Relaxed point defects in MgCN2 (R-3m)

Each is one defect in a periodic cell, named by the atoms that it adds and removes. Nearby atoms may have rearranged, and its site needn't be the most stable one. Unless it was free, the lattice is the bulk crystal's, which may come from another functional.

B in place of one C atom (BC17Mg18N36, atomic moments summing to 0.7 μB), loosely relaxed in r2SCAN+rVV10:
72
Lattice="4.873 8.4402 0 -4.873 8.4402 0 3.2486 1.8756 9.4138" pbc="T T T"
Mg 1.623 2.809 0
Mg 3.248 5.644 0
Mg -0.006 5.661 0.026
Mg 1.605 8.422 0.036
Mg 0.003 11.251 0.004
Mg 3.237 11.255 0.007
N -0.009 1.875 1.104
N -1.629 4.691 1.131
N 1.621 4.664 1.139
N -3.259 7.51 1.094
N 3.274 7.529 1.122
N -1.629 10.321 1.114
N 1.619 10.317 1.127
N -0.004 13.133 1.115
N -0.037 7.529 1.154
C -0.002 1.886 2.331
C -3.234 7.492 2.319
C 3.251 7.5 2.347
C -1.622 10.316 2.341
C 0.002 13.131 2.342
C 1.629 4.677 2.364
C -0.012 7.509 2.378
C 1.626 10.314 2.354
C 3.25 13.128 2.357
N 1.663 15.913 3.544
N 1.637 4.689 3.592
N 0.014 7.49 3.604
N 3.229 7.471 3.571
N -1.616 10.312 3.567
N 1.632 10.313 3.581
N 4.88 10.34 3.556
N 0.009 13.128 3.569
N 3.256 13.123 3.584
Mg 0.006 3.753 4.698
Mg -1.613 6.564 4.703
Mg 1.626 6.564 4.712
Mg -3.241 9.344 4.672
Mg 0.007 9.373 4.705
Mg 3.251 9.358 4.695
Mg -1.612 12.19 4.693
Mg 1.625 12.19 4.695
Mg 0.02 15.023 4.666
N 4.87 8.478 5.735
N 1.622 2.797 5.826
N 0.004 5.618 5.84
N 3.268 5.643 5.839
N -1.614 8.438 5.827
N 1.617 8.439 5.838
N 0.002 11.258 5.821
N 3.255 11.261 5.83
N 1.63 14.078 5.831
C 0.001 11.259 7.048
C 3.26 5.64 7.065
C -1.614 8.438 7.053
C 1.617 8.441 7.064
B 4.875 8.44 7.057
C 6.489 11.238 7.052
C 3.25 11.252 7.056
C 1.627 14.067 7.058
C 4.874 14.06 7.066
N 3.253 5.641 8.291
N 1.618 8.441 8.29
N 3.247 11.241 8.282
N 6.481 11.235 8.278
N -0.001 11.261 8.274
N 1.622 14.058 8.284
N 4.872 14.061 8.292
N 3.258 16.879 8.28
N 4.881 8.402 8.379
Mg 0.001 7.504 9.406
Mg -1.621 10.316 9.399
Mg 1.617 10.315 9.409

B in place of one C atom (BC35Mg36N72, charge -1), relaxed in r2SCAN+rVV10:
144
Lattice="-4.873 10.3158 -4.7069 11.3702 0.9378 4.7069 8.1216 0.9378 -9.4138" pbc="T T T"
N 4.872 10.313 -13.03
C 4.894 10.301 -11.8
N 1.585 10.289 -10.56
N 4.915 10.29 -10.578
N 3.249 7.509 -10.537
N 6.509 7.491 -10.546
N 8.138 10.313 -10.547
Mg 6.496 3.744 -9.413
Mg 4.873 6.568 -9.418
Mg 8.123 6.56 -9.415
Mg 11.368 6.569 -9.413
Mg 3.251 9.439 -9.374
Mg 6.501 9.381 -9.422
Mg 9.75 9.382 -9.411
N 8.125 2.814 -8.312
N 11.354 2.816 -8.28
N 3.252 5.625 -8.286
N 6.499 5.623 -8.289
N 9.743 5.628 -8.287
N 12.983 5.639 -8.282
N 1.608 8.42 -8.287
N 4.896 8.42 -8.295
N 8.127 8.433 -8.295
N 11.371 8.434 -8.283
N 14.621 8.441 -8.285
N 6.523 11.243 -8.295
N 9.745 11.248 -8.279
N 13.008 11.251 -8.304
C 8.123 2.839 -7.083
C 11.357 2.814 -7.052
C 3.253 5.622 -7.06
C 6.498 5.628 -7.061
C 9.746 5.633 -7.06
C 12.989 5.633 -7.055
C 1.615 8.419 -7.06
C 4.885 8.419 -7.068
C 8.124 8.436 -7.068
C 11.368 8.433 -7.056
C 14.62 8.444 -7.056
C 9.744 11.249 -7.053
C 12.981 11.239 -7.075
C 6.519 11.252 -7.069
C 4.882 2.814 -7.039
C 14.598 2.828 -7.027
N 8.122 2.862 -5.86
N 4.888 2.809 -5.813
N 11.362 2.811 -5.826
N 14.619 2.816 -5.797
N 3.255 5.618 -5.833
N 6.497 5.633 -5.835
N 9.75 5.637 -5.834
N 12.995 5.628 -5.828
N 16.241 5.627 -5.836
N -1.621 8.436 -5.84
N 1.621 8.415 -5.834
N 4.876 8.414 -5.842
N 8.123 8.437 -5.841
N 11.365 8.429 -5.829
N 9.743 11.25 -5.826
N 6.519 11.262 -5.842
Mg 4.819 10.349 -4.752
Mg 6.551 1.843 -4.662
Mg 9.695 1.844 -4.668
Mg 3.258 1.872 -4.704
Mg 12.991 1.873 -4.703
Mg 16.246 1.874 -4.695
Mg 1.628 4.687 -4.708
Mg 4.88 4.682 -4.703
Mg 8.121 4.687 -4.703
Mg 11.367 4.681 -4.701
Mg 14.622 4.685 -4.695
Mg 0.003 7.511 -4.712
Mg 3.249 7.504 -4.711
Mg 6.49 7.511 -4.712
Mg 9.743 7.504 -4.705
Mg 12.996 7.508 -4.702
Mg -1.621 10.319 -4.71
Mg 1.674 10.348 -4.745
Mg 8.112 10.321 -4.711
Mg 11.37 10.318 -4.702
N 8.126 0.935 -3.68
N 4.85 0.93 -3.572
N 0.005 3.762 -3.585
N 3.248 3.755 -3.573
N 6.493 3.777 -3.572
N 9.749 3.777 -3.58
N 12.991 3.756 -3.574
N 16.246 3.758 -3.56
N -1.625 6.564 -3.586
N 1.62 6.554 -3.581
N 4.874 6.559 -3.579
N 8.116 6.574 -3.581
N 11.367 6.565 -3.58
N 3.248 9.329 -3.554
N 0.008 9.381 -3.588
N 6.483 9.384 -3.602
N 9.733 9.373 -3.586
C 1.626 0.942 -2.362
B 8.122 0.938 -2.353
C 0.002 3.759 -2.358
C 9.755 3.773 -2.354
C -1.619 6.558 -2.359
C 1.624 6.559 -2.354
C 4.873 6.564 -2.352
C 8.117 6.57 -2.354
C 11.37 6.565 -2.353
C 0.012 9.378 -2.362
C 6.488 9.377 -2.375
C 9.741 9.374 -2.359
C 4.851 0.94 -2.346
C 3.246 3.756 -2.346
C 6.485 3.773 -2.345
C 12.999 3.756 -2.348
C 3.247 9.353 -2.332
N 1.624 0.943 -1.135
N 4.848 0.949 -1.119
N -0.001 3.758 -1.131
N 3.243 3.758 -1.119
N 6.474 3.772 -1.119
N 9.763 3.772 -1.127
N 13.007 3.757 -1.121
N 1.626 6.563 -1.127
N 4.871 6.568 -1.125
N 8.118 6.567 -1.127
N 11.373 6.565 -1.127
N 3.246 9.377 -1.102
N 6.494 9.37 -1.147
N 8.117 0.941 -1.027
Mg 1.62 2.809 -0.003
Mg 4.869 2.811 0.008
Mg 8.12 2.753 -0.039
Mg 11.37 2.812 -0.004
Mg 6.497 5.624 0.004
Mg 9.744 5.621 -0.005
Mg 4.874 8.447 -0.001
Mg 8.119 8.445 -0.012
N 9.785 1.903 1.146
N 12.998 1.88 1.119
N 8.122 4.683 1.123
N 6.455 1.903 1.165
C 8.121 4.685 2.349
C 9.759 1.891 2.369
N 9.732 1.878 3.598
Mg 11.367 0.938 4.695
